Relaxed structures: Fm-3m KF(100) on Fd-3m Si(100)

5 cells of KF(100) on 5 of Si(100), with [03-1] along [01-3]; the film is strained by +2.9% and +2.9% in the plane and −0.9% along its normal. The learned potential PET-MAD placed the film on the substrate, for up to three pairs of terminations. DFT then relaxed up to 6 Å on each side of the interface, with the rest of the substrate held and the rest of the film rigid, and the same atoms of each slab alone.

The interface (35 F, 10 H, 35 K and 85 Si atoms), relaxed in r2SCAN+rVV10:
165
Lattice="3.8403 7.6806 0 -7.6806 3.8403 0 0 0 56" pbc="T T F"
H -1.918 1.659 7.147
H -5.758 5.5 7.147
H -1.918 5.5 7.147
H 1.923 5.5 7.147
H -1.918 9.34 7.147
H -5.766 3.691 8.297
H -1.926 3.691 8.297
H -5.766 7.531 8.297
H -1.926 7.531 8.297
H 1.915 7.531 8.297
Si -1.92 2.223 8.521
Si -5.761 6.063 8.521
Si -1.92 6.063 8.521
Si 1.92 6.063 8.521
Si -1.92 9.904 8.521
Si -0.001 1.895 9.812
Si -3.842 5.736 9.812
Si -0.001 5.736 9.812
Si -3.842 9.576 9.812
Si -0.001 9.576 9.812
Si -3.84 3.818 11.168
Si 0 3.818 11.168
Si -3.84 7.658 11.168
Si 0 7.658 11.168
Si -3.84 11.498 11.168
Si -5.761 3.842 12.524
Si -1.921 3.842 12.524
Si 1.92 3.842 12.524
Si -1.921 7.683 12.524
Si 1.92 7.683 12.524
Si -1.92 1.92 13.879
Si -5.76 5.76 13.879
Si -1.92 5.76 13.879
Si 1.92 5.76 13.879
Si -1.92 9.601 13.879
Si -3.84 1.92 15.237
Si 0 1.92 15.237
Si -3.84 5.76 15.237
Si 0 5.76 15.237
Si -3.84 9.601 15.237
Si 0 0 16.594
Si -3.84 3.84 16.594
Si 0 3.84 16.594
Si -3.84 7.681 16.594
Si 0 7.681 16.594
Si -5.76 3.84 17.952
Si -1.92 3.84 17.952
Si 1.92 3.84 17.952
Si -1.92 7.681 17.952
Si 1.92 7.681 17.952
Si -1.92 1.92 19.31
Si -5.76 5.76 19.31
Si -1.92 5.76 19.31
Si 1.92 5.76 19.31
Si -1.92 9.601 19.31
Si -3.84 1.92 20.668
Si 0 1.92 20.668
Si -3.84 5.76 20.668
Si 0 5.76 20.668
Si -3.84 9.601 20.668
Si 0 0 22.025
Si -3.84 3.84 22.025
Si 0 3.84 22.025
Si -3.84 7.681 22.025
Si 0 7.681 22.025
Si -5.76 3.84 23.383
Si -1.92 3.84 23.383
Si 1.92 3.84 23.383
Si -1.92 7.681 23.383
Si 1.92 7.681 23.383
Si -1.92 1.92 24.741
Si -5.76 5.76 24.741
Si -1.92 5.76 24.741
Si 1.92 5.76 24.741
Si -1.92 9.601 24.741
Si 0.008 5.696 26.092
Si -3.833 5.835 26.082
Si -0.01 9.521 26.08
Si -3.846 9.673 26.087
Si -0.001 1.924 26.157
Si -3.842 3.836 27.302
Si -0.015 0.013 27.55
Si -0.018 7.577 27.472
Si -3.818 7.79 27.455
Si 0.009 3.833 27.554
Si -5.681 3.748 28.796
Si -2.011 3.911 28.795
Si 1.963 3.99 28.904
Si 1.888 7.505 28.921
Si -1.925 7.679 28.851
Si -2.871 1.871 29.522
Si -4.806 5.775 29.519
Si -2.587 5.774 30.107
Si -1.262 9.573 30.103
Si 2.477 5.751 30.456
F 1.235 5.658 31.631
K -1.498 1.034 33.009
K 1.492 3.021 33
K -3.841 3.942 33.058
K -1.007 6.254 33.068
K -2.782 9.294 33.107
F -1.128 3.571 33.229
F -6.566 4.302 33.228
F -3.598 6.756 33.324
F -0.225 8.809 33.335
F -1.522 0.803 35.712
F 1.516 3.236 35.712
F -3.845 3.939 35.748
F -0.729 6.223 35.738
F -3.119 9.339 35.747
K -1.17 3.545 35.767
K -6.518 4.342 35.768
K 1.915 5.859 35.826
K -3.475 6.627 35.804
K -0.366 8.93 35.812
K -1.539 0.868 38.387
K 1.533 3.172 38.387
F -1.155 3.556 38.387
K -3.843 3.94 38.387
F -6.532 4.324 38.387
F 1.917 5.86 38.387
K -0.771 6.244 38.387
F -3.459 6.628 38.387
F -0.387 8.932 38.387
K -3.075 9.316 38.387
F -1.539 0.868 41.003
F 1.533 3.172 41.003
K -1.155 3.556 41.003
F -3.843 3.94 41.003
K -6.532 4.324 41.003
K 1.917 5.86 41.003
F -0.771 6.244 41.003
K -3.459 6.628 41.003
K -0.387 8.932 41.003
F -3.075 9.316 41.003
K -1.539 0.868 43.619
K 1.533 3.172 43.619
F -1.155 3.556 43.619
K -3.843 3.94 43.619
F -6.532 4.324 43.619
F 1.917 5.86 43.619
K -0.771 6.244 43.619
F -3.459 6.628 43.619
F -0.387 8.932 43.619
K -3.075 9.316 43.619
K -1.146 3.564 46.239
K -6.522 4.332 46.239
K 1.927 5.868 46.239
K -3.45 6.636 46.239
K -0.377 8.94 46.239
F -1.542 0.869 46.251
F 1.53 3.173 46.251
F -3.847 3.942 46.251
F -0.774 6.246 46.251
F -3.079 9.318 46.251
F -1.158 3.554 48.838
F -6.534 4.322 48.838
F 1.915 5.858 48.838
F -3.462 6.626 48.838
F -0.39 8.93 48.838
K -1.54 0.868 48.857
K 1.532 3.172 48.857
K -3.844 3.94 48.857
K -0.772 6.244 48.857
K -3.076 9.316 48.857

The strained slab of Fm-3m KF(100) alone (35 F and 35 K atoms), relaxed in r2SCAN+rVV10:
70
Lattice="3.8403 7.6806 0 -7.6806 3.8403 0 0 0 28.8" pbc="T T F"
K -1.542 0.868 6.546
K 1.53 3.172 6.546
K -3.846 3.941 6.546
K -0.774 6.245 6.546
K -3.078 9.317 6.546
F -1.159 3.556 6.564
F -6.535 4.324 6.564
F 1.914 5.86 6.564
F -3.463 6.628 6.564
F -0.391 8.932 6.564
F -1.543 0.868 9.158
F 1.529 3.172 9.158
K -1.158 3.556 9.168
F -3.847 3.941 9.158
K -6.534 4.324 9.168
K 1.915 5.861 9.168
F -0.775 6.245 9.158
K -3.462 6.629 9.168
K -0.39 8.933 9.168
F -3.079 9.317 9.158
K -1.541 0.868 11.784
K 1.531 3.172 11.784
F -1.157 3.556 11.784
K -3.845 3.94 11.784
F -6.534 4.324 11.784
F 1.915 5.86 11.784
K -0.773 6.244 11.784
F -3.462 6.628 11.784
F -0.389 8.932 11.784
K -3.078 9.317 11.784
F -1.541 0.868 14.4
F 1.531 3.172 14.4
K -1.157 3.556 14.4
F -3.845 3.94 14.4
K -6.534 4.324 14.4
K 1.915 5.86 14.4
F -0.773 6.244 14.4
K -3.462 6.628 14.4
K -0.389 8.932 14.4
F -3.078 9.317 14.4
K -1.541 0.868 17.015
K 1.531 3.172 17.015
F -1.157 3.556 17.015
K -3.845 3.94 17.015
F -6.534 4.324 17.015
F 1.915 5.86 17.015
K -0.773 6.244 17.015
F -3.462 6.628 17.015
F -0.389 8.932 17.015
K -3.078 9.317 17.015
F -1.544 0.869 19.648
F 1.528 3.174 19.648
K -1.148 3.564 19.636
F -3.849 3.942 19.648
K -6.524 4.332 19.636
K 1.925 5.868 19.636
F -0.776 6.246 19.648
K -3.452 6.636 19.636
K -0.38 8.94 19.636
F -3.081 9.318 19.648
F -1.16 3.554 22.235
F -6.536 4.322 22.235
F 1.913 5.858 22.235
F -3.464 6.626 22.235
F -0.392 8.93 22.235
K -1.542 0.868 22.254
K 1.53 3.172 22.254
K -3.846 3.94 22.254
K -0.774 6.244 22.254
K -3.078 9.317 22.254
